Relaxed surfaces of Na2Sr3LaSi5Zn4Cu (P63mc)

Miller indices refer to the conventional cell with roughly a = 4.3 Å, c = 45.1 Å. A slab's termination, or an adsorbate's site, needn't be the most stable one. Unless it was free, the lattice is the bulk crystal's, which may come from another functional.

A (0001) slab (2 Cu, 2 La, 4 Na, 10 Si, 6 Sr and 8 Zn atoms), relaxed in r2SCAN+rVV10 with the first 24 atoms held:
32
Lattice="4.2737 0 0 -2.1368 3.7011 0 0 0 59.0779" pbc="T T F"
Si 0 0 13.935
Zn 2.137 1.234 13.939
Sr 0 2.467 16.185
Zn 0 0 18.431
Si 2.137 1.234 18.406
Sr 0 2.467 20.677
Cu 2.137 1.234 22.835
Si 0 0 22.878
La 0 2.467 24.77
Zn 0 0 26.949
Si 2.137 1.234 26.95
Na 0 2.467 28.671
Na 2.137 1.234 30.407
Zn 0 0 32.045
Si 0 2.467 32.072
Sr 2.137 1.234 34.296
Si 0 0 36.523
Zn 0 2.467 36.527
Sr 2.137 1.234 38.772
Zn 0 0 41.018
Si 0 2.467 40.994
Sr 2.137 1.234 43.265
Cu 0 2.467 45.422
Si 0 0 45.465
Na 0 2.467 7.776
Zn 0 0 9.468
Si 2.137 1.234 9.488
Sr 0 2.467 11.712
La 2.137 1.234 47.348
Zn 0 0 49.513
Si 0 2.467 49.519
Na 2.137 1.234 51.286

A (11-20) slab (10 Cu, 10 La, 20 Na, 50 Si, 30 Sr and 40 Zn atoms), relaxed in r2SCAN+rVV10 with the first 32 atoms held:
160
Lattice="7.4022 0 0 0 45.1747 0 0 0 24.1874" pbc="T T F"
Na 2.467 0.003 12.094
Zn 0 1.64 12.094
Si 4.935 1.668 12.094
Sr 2.467 3.891 12.094
Si 0 6.118 12.094
Zn 4.935 6.122 12.094
Sr 2.467 8.367 12.094
Zn 0 10.613 12.094
Si 4.935 10.589 12.094
Sr 2.467 12.86 12.094
Cu 4.935 15.017 12.094
Si 0 15.06 12.094
La 2.467 16.953 12.094
Zn 0 19.132 12.094
Si 4.935 19.133 12.094
Na 2.467 20.853 12.094
Na 4.935 22.59 12.094
Zn 0 24.227 12.094
Si 2.467 24.255 12.094
Sr 4.935 26.479 12.094
Si 0 28.705 12.094
Zn 2.467 28.709 12.094
Sr 4.935 30.954 12.094
Zn 0 33.201 12.094
Si 2.467 33.176 12.094
Sr 4.935 35.447 12.094
Si 0 37.648 12.094
Cu 2.467 37.605 12.094
La 4.935 39.54 12.094
Zn 0 41.719 12.094
Si 2.467 41.72 12.094
Na 4.935 43.44 12.094
Na 2.296 21.003 7.306
Na 5.098 22.433 7.314
Na 5.106 43.59 7.306
Na 2.304 45.02 7.314
Si 4.753 1.547 7.673
Si 4.75 10.636 7.75
Si 4.749 19.24 7.726
Si 2.649 24.135 7.673
Si 2.653 33.223 7.75
Si 2.653 41.828 7.726
Sr 2.451 3.839 7.774
Si 0.198 6.116 7.756
Sr 2.469 8.371 7.785
Sr 2.455 12.873 7.802
Sr 4.952 26.427 7.774
Si 7.204 28.704 7.756
Sr 4.933 30.958 7.785
Sr 4.947 35.46 7.802
Si 0.127 15.243 7.889
La 2.519 17.001 7.892
Si 7.275 37.83 7.889
La 4.883 39.589 7.892
Zn 7.068 19.156 8.042
Zn 0.334 41.744 8.042
Zn 7.028 1.512 8.095
Zn 5.302 6.115 8.106
Zn 7.04 10.626 8.122
Zn 0.374 24.1 8.095
Zn 2.1 28.702 8.106
Zn 0.363 33.214 8.122
Cu 5.202 14.998 8.151
Cu 2.201 37.586 8.151
Si 1.26 1.594 9.891
Zn 3.741 1.563 9.898
Zn 1.167 6.109 9.947
Si 3.65 6.096 9.919
Si 1.286 10.612 9.926
Si 1.263 19.182 9.9
Zn 3.728 19.245 9.926
Na 6.05 21.008 9.93
Zn 3.662 24.15 9.898
Si 6.142 24.182 9.891
Si 3.752 28.683 9.919
Zn 6.235 28.696 9.947
Si 6.116 33.2 9.926
Zn 3.674 41.832 9.926
Si 6.139 41.769 9.9
Na 1.352 43.595 9.93
Sr 6.169 3.835 9.968
Sr 6.173 8.364 10
Zn 3.771 10.631 9.95
Sr 6.164 12.906 9.996
Cu 1.227 15.05 10.004
Si 3.63 15.062 9.955
La 6.143 16.981 10.006
Na 1.386 22.374 9.977
Sr 1.233 26.423 9.968
Sr 1.229 30.951 10
Zn 3.631 33.218 9.95
Sr 1.238 35.494 9.996
Si 3.772 37.649 9.955
Cu 6.175 37.637 10.004
La 1.26 39.569 10.006
Na 6.016 44.961 9.977
Sr 6.169 3.835 14.219
Zn 1.167 6.109 14.24
Sr 6.173 8.364 14.188
Zn 3.771 10.631 14.237
Sr 6.164 12.906 14.192
Cu 1.227 15.05 14.184
Si 3.63 15.062 14.232
La 6.143 16.981 14.181
Na 1.386 22.374 14.21
Sr 1.233 26.423 14.219
Zn 6.235 28.696 14.24
Sr 1.229 30.951 14.188
Zn 3.631 33.218 14.237
Sr 1.238 35.494 14.192
Si 3.772 37.649 14.232
Cu 6.175 37.637 14.184
La 1.26 39.569 14.181
Na 6.016 44.961 14.21
Si 1.26 1.594 14.296
Zn 3.741 1.563 14.29
Si 3.65 6.096 14.269
Si 1.286 10.612 14.261
Si 1.263 19.182 14.287
Zn 3.728 19.245 14.262
Na 6.05 21.008 14.257
Zn 3.662 24.15 14.29
Si 6.142 24.182 14.296
Si 3.752 28.683 14.269
Si 6.116 33.2 14.261
Zn 3.674 41.832 14.262
Si 6.139 41.769 14.287
Na 1.352 43.595 14.257
Cu 5.202 14.998 16.036
Cu 2.201 37.586 16.036
Zn 7.028 1.512 16.092
Zn 5.302 6.115 16.081
Zn 7.04 10.626 16.065
Zn 7.068 19.156 16.145
Zn 0.374 24.1 16.092
Zn 2.1 28.702 16.081
Zn 0.363 33.214 16.065
Zn 0.334 41.744 16.145
Si 0.127 15.243 16.299
La 2.519 17.001 16.295
Si 7.275 37.83 16.299
La 4.883 39.589 16.295
Sr 2.451 3.839 16.413
Si 0.198 6.116 16.431
Sr 2.469 8.371 16.403
Si 4.75 10.636 16.438
Sr 2.455 12.873 16.386
Sr 4.952 26.427 16.413
Si 7.204 28.704 16.431
Sr 4.933 30.958 16.403
Si 2.653 33.223 16.438
Sr 4.947 35.46 16.386
Si 4.753 1.547 16.514
Si 4.749 19.24 16.462
Si 2.649 24.135 16.514
Si 2.653 41.828 16.462
Na 2.296 21.003 16.881
Na 5.098 22.433 16.873
Na 5.106 43.59 16.881
Na 2.304 45.02 16.873

A (10-13) slab (6 Cu, 6 La, 12 Na, 30 Si, 18 Sr and 24 Zn atoms), relaxed in r2SCAN+rVV10 with the first 59 atoms held:
96
Lattice="4.2737 0 0 2.1368 46.5193 0 0 0 31.0234" pbc="T T F"
Sr 2.137 6.064 12.223
Si 2.137 26.992 12.285
Si 2.137 17.108 12.396
Si 4.274 12.858 12.622
Sr 4.274 33.834 12.696
Zn 4.274 3.589 12.885
Si 2.137 40.22 12.995
Zn 4.274 45.462 13.013
Na 2.137 20.465 13.222
Sr 2.137 10.427 13.295
Zn 2.137 31.358 13.358
Zn 4.274 26.702 13.484
Zn 4.274 16.812 13.594
La 4.274 37.808 13.673
Na 2.137 43.577 13.821
Si 4.274 7.927 13.951
Si 2.137 3.291 14.082
Sr 2.137 24.241 14.15
La 2.137 14.402 14.272
Si 2.137 35.676 14.42
Si 4.274 31.04 14.55
Na 4.274 41.596 14.604
Sr 4.274 0.834 14.749
Zn 4.274 21.76 14.811
Cu 4.274 12.227 15.008
Zn 2.137 7.656 15.155
Na 2.137 18.189 15.203
Sr 2.137 28.587 15.218
Zn 2.137 39.63 15.391
Si 4.274 44.9 15.416
Cu 4.274 35.34 15.607
Sr 4.274 5.181 15.817
Si 4.274 26.109 15.879
Si 4.274 16.224 15.991
Si 2.137 21.493 16.015
Si 2.137 11.975 16.217
Sr 2.137 32.95 16.29
Zn 2.137 2.706 16.479
Si 4.274 39.337 16.59
Zn 2.137 44.578 16.608
Na 4.274 19.581 16.816
Sr 4.274 9.544 16.889
Zn 4.274 30.474 16.952
Zn 2.137 25.818 17.078
Zn 2.137 15.928 17.188
La 2.137 36.925 17.267
Na 4.274 42.694 17.415
Si 2.137 7.044 17.545
Si 4.274 2.408 17.676
Sr 4.274 23.358 17.744
La 4.274 13.518 17.866
Si 4.274 34.793 18.014
Si 2.137 30.156 18.145
Na 2.137 40.713 18.198
Sr 4.274 46.47 18.343
Zn 2.137 20.877 18.405
Zn 4.274 6.773 18.749
Na 4.274 17.306 18.797
Sr 4.274 27.704 18.812
Na 4.274 43.563 8.146
Cu 4.273 13.842 8.222
Zn 2.137 41.293 8.513
Sr 4.274 6.98 8.794
Zn 4.274 46.325 8.789
Si 2.137 13.688 9.096
Sr 2.137 34.654 9.328
Si 4.274 40.822 9.301
Si 2.137 45.777 9.427
Zn 2.137 4.543 9.462
Sr 4.274 11.224 9.699
Zn 4.274 32.216 9.98
La 2.137 38.625 10.228
Si 2.137 8.758 10.324
Si 4.274 4.185 10.455
La 4.274 15.262 10.744
Si 4.274 36.507 10.836
Si 2.137 31.819 10.908
Na 2.135 42.882 10.895
Sr 2.137 1.732 11.165
Na 4.274 18.904 11.276
Cu 2.137 13.085 11.417
Sr 4.273 29.247 11.522
Zn 4.274 8.516 11.584
Zn 4.274 40.568 11.795
Si 2.137 45.787 11.834
Cu 2.137 36.203 12.053
Cu 2.137 34.476 18.843
Si 2.115 15.093 19.636
Si 4.293 20.592 19.553
Si 2.137 25.196 19.552
Zn 1.927 19.277 20.515
Zn 4.273 24.784 20.496
Zn 4.25 15.217 20.62
Sr 2.132 22.343 21.399
Si 4.014 19.544 21.753
Na 2.07 17.033 22.19

A (1 0 -1 10) slab (8 Cu, 8 La, 16 Na, 40 Si, 24 Sr and 32 Zn atoms), relaxed in r2SCAN+rVV10 with the first 55 atoms held:
128
Lattice="4.2737 0 0 0 58.4002 0 0 0 26.5207" pbc="T T F"
Zn 0 52.19 11.026
Si 2.137 46.399 11.066
La 2.137 7.641 11.21
Sr 0 2.129 11.479
Sr 0 48.9 11.521
Sr 2.137 54.708 11.495
Zn 0 10.108 11.636
Zn 2.137 39.308 11.636
Na 0 41.421 11.773
Si 2.137 4.613 11.919
Si 0 33.813 11.919
Na 2.137 43.547 11.92
Zn 2.137 16.395 12.003
Si 0 22.205 11.978
Zn 2.137 28.028 11.964
Zn 0 45.595 12.003
Si 2.137 51.405 11.978
Zn 0 57.228 11.964
La 2.137 36.059 12.164
Sr 2.137 24.726 12.449
Sr 0 30.547 12.433
Sr 0 18.919 12.475
Si 0 38.527 12.592
Cu 2.137 32.998 12.846
Na 2.137 13.565 12.874
Zn 2.137 21.426 12.935
Si 0 27.227 12.903
Si 0 15.635 12.975
Si 0 8.545 13.546
Na 2.137 10.658 13.682
Cu 2.137 3.016 13.801
Si 0 44.053 13.929
Zn 2.137 49.844 13.889
Si 0 55.645 13.857
La 0 5.295 14.073
Sr 2.137 58.184 14.342
Sr 2.137 46.555 14.384
Sr 0 52.363 14.358
Zn 2.137 7.762 14.499
Zn 0 36.962 14.499
Na 2.137 39.076 14.636
Si 0 2.267 14.782
Si 2.137 19.859 14.841
Zn 0 25.682 14.827
Si 2.137 31.467 14.782
Na 0 41.201 14.783
Si 0 49.059 14.841
Zn 2.137 54.882 14.827
Zn 0 14.05 14.866
Zn 2.137 43.25 14.866
La 0 33.713 15.027
Sr 2.137 16.573 15.338
Sr 0 22.381 15.312
Sr 2.137 28.202 15.296
Si 2.137 36.181 15.455
Na 2.137 13.957 6.102
Na 2.137 42.875 7.329
Si 0 13.035 7.742
Si 0 1.986 8.311
Cu 2.137 7.486 8.312
Sr 2.137 4.333 8.424
Si 0 48.672 8.378
Zn 2.137 54.387 8.377
La 0 10.019 8.516
Sr 2.137 51.043 8.536
Zn 2.137 12.469 8.684
Sr 0 57.126 8.686
Si 0 6.96 9.001
Zn 0 41.801 8.966
Na 0 45.555 8.954
Si 0 53.689 9.015
Zn 2.137 1.168 9.093
Na 0 15.755 9.103
Zn 2.137 47.842 9.075
Si 2.137 36.279 9.216
Si 2.137 24.606 9.271
Zn 0 30.251 9.316
La 0 38.44 9.305
Zn 0 18.651 9.365
Sr 0 26.934 9.414
Sr 2.137 33.014 9.636
Sr 2.137 21.379 9.682
Si 2.137 40.856 9.666
Si 2.137 29.56 9.945
Si 2.137 18.007 10.025
Cu 0 35.395 9.956
Zn 0 23.794 10.053
Si 2.137 10.85 10.634
Na 0 13.1 10.744
Cu 0 5.299 10.847
Si 2.137 57.927 10.987
Na 0 11.107 15.787
Si 2.137 13.289 15.842
Si 2.137 24.93 15.767
Cu 0 30.677 15.774
Zn 0 19.163 15.857
Si 2.137 6.181 16.391
Cu 0 0.733 16.719
Si 2.137 41.701 16.841
Zn 0 47.454 16.774
Si 2.137 53.354 16.828
La 2.137 3 16.918
Zn 0 5.408 17.138
Sr 2.137 49.907 17.157
Na 0 8.357 17.299
Sr 0 55.994 17.256
Si 2.137 0.023 17.389
Zn 2.137 34.633 17.359
Sr 0 44.27 17.396
Zn 0 40.876 17.541
Si 2.137 46.64 17.549
Zn 0 52.651 17.475
Na 0 36.849 17.569
Zn 2.137 23.369 17.691
Si 0 29.097 17.655
Zn 2.137 11.68 17.792
Si 0 17.573 17.805
La 2.137 31.555 18.007
Sr 0 14.157 18.148
Sr 0 25.861 18.081
Si 0 33.688 18.106
Cu 2.137 28.539 18.277
Sr 2.137 20.219 18.366
Zn 2.137 16.876 18.453
Si 0 22.552 18.471
Si 0 11.016 18.739
Na 2.137 39.589 19.046
Na 2.137 10.024 20.335

A (10-19) slab (8 Cu, 8 La, 16 Na, 40 Si, 24 Sr and 32 Zn atoms), relaxed in r2SCAN+rVV10 with the first 51 atoms held:
128
Lattice="4.2737 0 0 2.1368 56.1277 0 0 0 29.0708" pbc="T T F"
Sr 4.274 49.741 12.14
Zn 2.137 1.953 12.157
Na 4.274 16.717 12.314
Si 2.137 18.79 12.309
Si 2.137 52.266 12.468
Zn 2.137 40.167 12.744
Na 4.274 42.285 12.773
Na 2.137 44.415 12.811
Zn 4.274 46.465 12.79
Si 2.137 11.738 13.241
Na 4.274 13.855 13.269
Si 4.274 34.694 13.307
La 2.137 36.949 13.437
Zn 2.137 28.918 13.647
Si 4.274 39.436 13.738
Cu 4.274 6.229 13.778
La 2.137 8.519 13.934
Si 4.274 23.104 13.958
Sr 4.274 31.459 13.987
Si 2.137 0.469 14.129
Zn 4.274 11.005 14.234
Zn 2.137 17.303 14.279
Sr 2.137 25.646 14.299
Cu 2.137 33.927 14.274
Sr 4.274 3.029 14.483
Zn 2.137 50.805 14.456
Sr 4.274 19.847 14.622
Si 4.274 28.166 14.625
Si 2.137 5.532 14.796
Si 4.274 45.023 14.792
Sr 4.274 53.344 14.796
Zn 2.137 22.375 14.953
Sr 2.137 47.545 15.119
Zn 2.137 55.884 15.136
Na 2.137 14.521 15.293
Si 4.274 16.593 15.288
Si 4.274 50.069 15.447
Zn 4.274 37.971 15.723
Na 2.137 40.088 15.752
Na 4.274 42.219 15.789
Zn 2.137 44.269 15.768
Si 4.274 9.542 16.22
Na 2.137 11.659 16.248
Si 2.137 32.497 16.286
La 4.274 34.753 16.416
Zn 4.274 26.722 16.625
Si 2.137 37.24 16.717
Cu 2.137 4.033 16.757
La 4.274 6.323 16.912
Si 2.137 20.907 16.936
Sr 2.137 29.262 16.966
Cu 4.274 10.261 8.074
Na 2.137 43.532 8.272
Si 2.137 4.813 8.384
Sr 4.274 7.241 8.409
Zn 2.137 55.029 8.731
Sr 2.137 1.61 8.896
Si 2.137 9.734 8.873
Si 4.274 49.35 9.022
Sr 2.137 51.7 9.005
Zn 4.274 4.083 9.181
Si 4.274 54.366 9.399
Na 2.137 15.979 9.626
Na 4.274 46.279 9.772
Zn 2.137 48.556 9.785
Zn 4.274 42.531 9.957
Si 4.274 14.124 10.421
Si 2.137 37.018 10.481
La 4.274 39.181 10.461
Si 2.137 41.61 10.694
Cu 2.137 8.399 10.788
La 4.274 10.902 10.947
Zn 4.274 30.999 10.888
Si 2.137 25.355 11.135
Sr 2.137 33.778 11.066
Si 4.274 2.584 11.166
Sr 4.274 27.69 11.157
Zn 2.137 13.411 11.278
Cu 4.274 36.174 11.265
Zn 4.274 52.899 11.423
Sr 2.137 5.27 11.532
Zn 4.274 19.454 11.532
Si 2.137 30.343 11.552
Sr 2.137 22.139 11.688
Si 4.274 7.803 11.834
Sr 2.137 55.491 11.846
Si 2.137 47.237 11.874
Zn 4.274 24.583 11.954
Si 2.137 54.444 17.196
Zn 2.137 8.84 17.288
Zn 4.274 15.101 17.251
Sr 4.274 23.462 17.253
Cu 4.274 31.759 17.317
Sr 2.137 0.861 17.465
Zn 4.274 48.558 17.459
Sr 2.137 17.665 17.563
Si 2.137 26.021 17.6
Sr 2.137 51.025 17.729
Si 4.274 3.356 17.847
Si 2.137 42.817 17.819
Zn 4.274 53.705 17.881
Zn 4.274 20.268 17.987
Sr 4.274 45.407 18.241
Na 4.274 12.191 18.306
Si 2.137 14.401 18.268
Si 2.137 47.781 18.274
Zn 4.274 42.027 18.561
Zn 2.137 35.789 18.698
Na 4.274 38.014 18.794
Si 2.137 7.205 19.172
Si 4.274 30.275 19.275
La 2.137 32.749 19.501
Si 4.274 34.883 19.492
Zn 2.137 24.555 19.595
La 2.137 4.198 19.791
Na 4.274 9.455 19.913
Sr 4.274 27.064 19.865
Cu 2.137 29.749 19.926
Si 4.274 18.767 20.003
Zn 4.274 6.431 20.063
Na 2.137 40.823 20.135
Zn 2.137 12.862 20.276
Sr 2.137 21.442 20.427
Si 4.274 23.778 20.408
Sr 4.274 15.358 20.514
Zn 2.137 18.104 20.673
Si 4.274 12.222 21.244
Na 2.137 11.298 22.877

A (1 0 -1 12) slab (8 Cu, 8 La, 16 Na, 40 Si, 24 Sr and 32 Zn atoms), relaxed in r2SCAN+rVV10 with the first 54 atoms held:
128
Lattice="4.2737 0 0 0 63.3507 0 0 0 27.0046" pbc="T T F"
Zn 0 27.655 11.32
Zn 0 59.331 11.32
Si 2.137 8.416 11.435
Sr 2.137 5.102 11.637
Si 2.137 1.768 11.82
Si 2.137 33.443 11.82
Cu 0 14.168 11.901
Na 0 24.758 11.931
Sr 2.137 30.126 12.018
Sr 0 10.9 12.148
Si 2.137 19.698 12.147
Si 2.137 26.81 12.219
Zn 0 7.568 12.332
Zn 0 39.244 12.332
La 2.137 16.414 12.378
Na 0 21.789 12.473
Sr 0 35.912 12.517
Zn 0 32.581 12.702
Si 2.137 13.334 12.81
Si 2.137 45.009 12.81
Zn 0 18.832 13.026
Sr 2.137 41.711 13.027
Zn 0 50.507 13.026
Si 0 57.621 13.098
Si 2.137 38.361 13.195
La 0 47.224 13.258
Na 2.137 52.6 13.353
Zn 2.137 0.041 13.582
Cu 0 44.114 13.66
Na 0 54.703 13.691
Sr 2.137 60.071 13.778
Si 2.137 49.643 13.906
Zn 2.137 25.061 13.959
Zn 2.137 56.736 13.959
Si 0 5.821 14.074
Sr 0 2.507 14.276
Cu 2.137 11.574 14.54
Si 0 30.848 14.459
Si 0 62.524 14.459
Na 2.137 22.163 14.57
Sr 0 27.531 14.657
Sr 2.137 8.305 14.787
Si 0 17.103 14.786
Si 0 24.215 14.858
Zn 2.137 4.974 14.971
La 0 13.819 15.017
Zn 2.137 36.649 14.971
Na 2.137 19.195 15.112
Sr 2.137 33.317 15.156
Zn 2.137 29.986 15.342
Si 0 10.739 15.45
Si 0 42.415 15.45
Zn 2.137 16.237 15.665
Zn 2.137 47.913 15.665
Na 2.137 22.876 7.778
Si 0 62.806 8.037
Sr 2.137 1.763 8.337
Na 0 59.796 8.303
Zn 2.137 5.087 8.503
Zn 2.137 61.905 8.682
Zn 2.137 29.92 8.809
Si 0 11.075 8.975
Si 0 4.339 9.092
Sr 0 7.787 9.066
Na 0 54.455 9.057
Na 2.137 26.9 9.242
Sr 2.137 13.409 9.337
Si 0 36.049 9.332
Cu 2.137 16.565 9.484
Si 0 29.359 9.485
Sr 0 32.792 9.465
Si 0 22.245 9.555
Zn 2.137 10.193 9.677
Sr 2.137 38.362 9.688
La 0 19.087 9.928
Zn 2.137 41.678 9.892
Zn 2.137 35.177 10.034
Si 0 15.988 10.128
Si 0 47.681 10.332
Zn 2.137 21.507 10.374
Si 0 40.936 10.453
Sr 0 44.405 10.461
Si 2.137 60.144 10.471
La 2.137 49.836 10.641
Zn 2.137 53.217 10.591
Zn 0 2.548 10.877
Na 2.137 56.951 10.936
Cu 2.137 46.744 10.984
Si 0 52.223 11.199
Sr 0 62.626 11.169
Sr 0 39.172 15.616
Si 0 35.822 15.835
Si 2.137 55.007 15.785
La 2.137 44.661 15.891
Na 0 50.219 16.074
Zn 0 60.77 16.26
Cu 2.137 41.558 16.367
Zn 0 54.12 16.411
Si 0 47.071 16.519
Sr 0 57.531 16.541
Zn 0 22.381 16.608
Si 2.137 3.299 16.838
Sr 2.137 63.18 16.846
Si 2.137 59.899 16.953
Sr 2.137 24.819 17.243
Si 2.137 28.281 17.197
Cu 0 9.087 17.255
Zn 0 2.538 17.412
Si 2.137 21.545 17.418
Sr 0 5.901 17.489
Si 2.137 14.628 17.487
La 2.137 11.351 17.617
Zn 0 34.089 17.614
Na 0 16.947 17.805
Zn 0 27.511 17.778
Si 2.137 8.34 17.856
Na 2.137 52.756 17.87
Sr 0 30.873 17.962
Zn 0 13.834 18.117
Si 2.137 39.794 18.07
Sr 2.137 36.543 18.217
Si 2.137 33.206 18.313
Zn 0 45.308 18.261
Cu 0 39.175 18.627
La 0 42.199 18.668
Na 2.137 47.407 18.702
Si 2.137 44.307 18.946
Na 0 20.855 19.172

A (11-23) slab (10 Cu, 10 La, 20 Na, 50 Si, 30 Sr and 40 Zn atoms), relaxed in r2SCAN+rVV10 with the first 64 atoms held:
160
Lattice="7.4022 0 0 3.7011 45.6273 0 0 0 27.032" pbc="T T F"
Si 1.234 10.184 11.423
Zn 3.701 10.208 11.426
Sr 4.935 26.216 11.54
Zn 3.701 41.605 11.565
Si 6.169 41.607 11.566
Sr 6.169 12.432 11.742
Na 8.636 43.31 11.807
Zn 2.467 28.425 11.853
Si 7.402 28.421 11.853
Cu 1.234 14.568 12.045
Si 3.701 14.611 12.051
Na 6.169 45.029 12.051
Sr 4.935 30.647 12.169
Zn 7.402 1.023 12.281
Si 4.935 1.051 12.285
La 6.169 16.484 12.317
Si 9.87 32.847 12.481
Zn 7.402 32.871 12.484
Sr 2.467 3.252 12.598
Zn 3.701 18.642 12.623
Si 8.636 18.643 12.623
Sr 4.935 35.096 12.8
Zn 4.935 5.461 12.911
Si 7.402 5.457 12.91
Na 6.169 20.346 12.865
Na 8.636 22.066 13.109
Cu 9.87 37.232 13.103
Si 7.402 37.274 13.109
Sr 2.467 7.684 13.226
Zn 3.701 23.687 13.339
Si 6.169 23.714 13.343
La 4.935 39.148 13.375
Si 4.935 9.883 13.539
Zn 7.402 9.908 13.542
Sr 8.636 25.916 13.655
Zn 7.402 41.305 13.681
Si 9.87 41.306 13.681
Sr 2.467 12.132 13.858
Na 4.935 43.01 13.923
Si 3.701 28.12 13.968
Zn 6.169 28.124 13.969
Cu 4.935 14.268 14.161
Si 7.402 14.31 14.167
Na 9.87 44.729 14.167
Sr 8.636 30.347 14.284
Zn 3.701 0.723 14.397
Si 1.234 0.75 14.401
La 2.467 16.184 14.433
Si 6.169 32.547 14.596
Zn 3.701 32.571 14.6
Sr 6.169 2.952 14.713
Si 4.935 18.343 14.739
Zn 7.402 18.341 14.739
Sr 8.636 34.795 14.916
Zn 1.234 5.161 15.027
Si 3.701 5.157 15.026
Na 2.467 20.046 14.981
Na 4.935 21.765 15.225
Cu 6.169 36.931 15.219
Si 3.701 36.974 15.225
Sr 6.169 7.383 15.342
Si 2.467 23.414 15.459
Zn 7.402 23.387 15.455
La 8.636 38.848 15.491
Na 2.29 0.296 7.394
Si 4.782 1.615 7.89
Na 8.97 44.229 8.106
Sr 2.47 3.839 8.394
Na 8.814 22.987 8.465
Zn 6.91 1.121 8.629
Si 7.595 6.066 8.62
Sr 5.192 35.712 8.681
Si 7.351 37.988 8.944
Zn 5.3 6.016 8.967
Sr 2.449 8.288 8.962
Si 6.324 24.324 8.953
Na 5.828 21.317 9.17
Cu 9.66 37.733 9.187
La 4.929 39.754 9.201
Si 4.724 10.507 9.253
Sr 8.63 26.526 9.443
Si 9.97 41.723 9.383
Zn 7.019 10.435 9.594
Sr 2.459 12.726 9.616
Zn 7.618 41.781 9.619
Zn 4.192 23.832 9.682
Si 3.5 28.764 9.701
Na 4.635 43.783 9.709
Si 7.546 15.029 9.979
Zn 5.813 28.688 9.988
Sr 8.627 30.949 10.015
Zn 3.854 1.147 10.082
Si 1.31 1.281 10.166
Cu 5.222 14.781 10.211
La 2.519 16.802 10.254
Si 6.292 33.198 10.301
Si 4.855 18.794 10.436
Sr 6.184 3.498 10.486
Zn 3.963 33.139 10.609
Zn 7.207 18.87 10.674
Sr 8.621 35.395 10.71
Zn 1.161 5.756 10.793
Si 3.651 5.752 10.762
Na 2.799 20.858 10.787
Si 3.787 37.519 10.974
Cu 6.203 37.54 11.042
Zn 7.248 23.84 11.148
Sr 6.15 7.969 11.175
Si 2.394 23.971 11.22
La 8.67 39.451 11.357
Si 1.291 9.599 15.683
Zn 3.773 9.623 15.664
Si 6.094 41.033 15.805
Sr 6.164 11.874 15.92
Sr 5.032 25.773 15.9
Zn 3.578 41.195 15.856
Sr 4.845 30.038 16.037
Zn 2.492 27.843 16.101
Si 7.438 27.913 16.122
Cu 1.238 13.989 16.212
Zn 7.147 0.477 16.286
Si 3.65 14.001 16.265
Na 6.462 44.203 16.275
La 6.161 15.922 16.526
Si 4.837 0.589 16.622
Si 9.808 32.293 16.705
Zn 7.334 32.028 16.808
Sr 2.444 2.64 16.878
Zn 5.314 4.893 16.88
Si 8.715 18.087 16.871
Zn 3.818 18.228 16.912
Cu 9.583 36.638 17.039
Sr 5.029 34.49 17.073
Si 7.624 4.881 17.195
Na 8.386 21.276 17.341
Zn 3.975 23.22 17.322
Si 7.261 36.796 17.317
Zn 7.845 41.2 17.392
Sr 2.483 7.095 17.489
Zn 7.052 9.382 17.482
La 4.875 38.555 17.502
Si 6.288 23.25 17.668
Si 4.761 9.309 17.843
Sr 8.631 25.401 17.923
Na 9.464 43.706 17.853
Si 10.015 40.677 18.017
Sr 2.472 11.523 18.102
Cu 5.21 13.686 18.057
Si 3.582 27.486 18.209
Zn 5.777 28.483 18.249
Si 7.542 13.822 18.315
Zn 4.035 31.768 18.374
La 2.516 15.592 18.549
Zn 6.962 18.228 18.463
Sr 8.871 29.746 18.614
Na 5.075 42.073 18.605
Na 5.331 20.735 18.825
Si 6.177 31.019 18.817
Si 4.785 17.699 19.071
Na 2.337 19.106 19.673
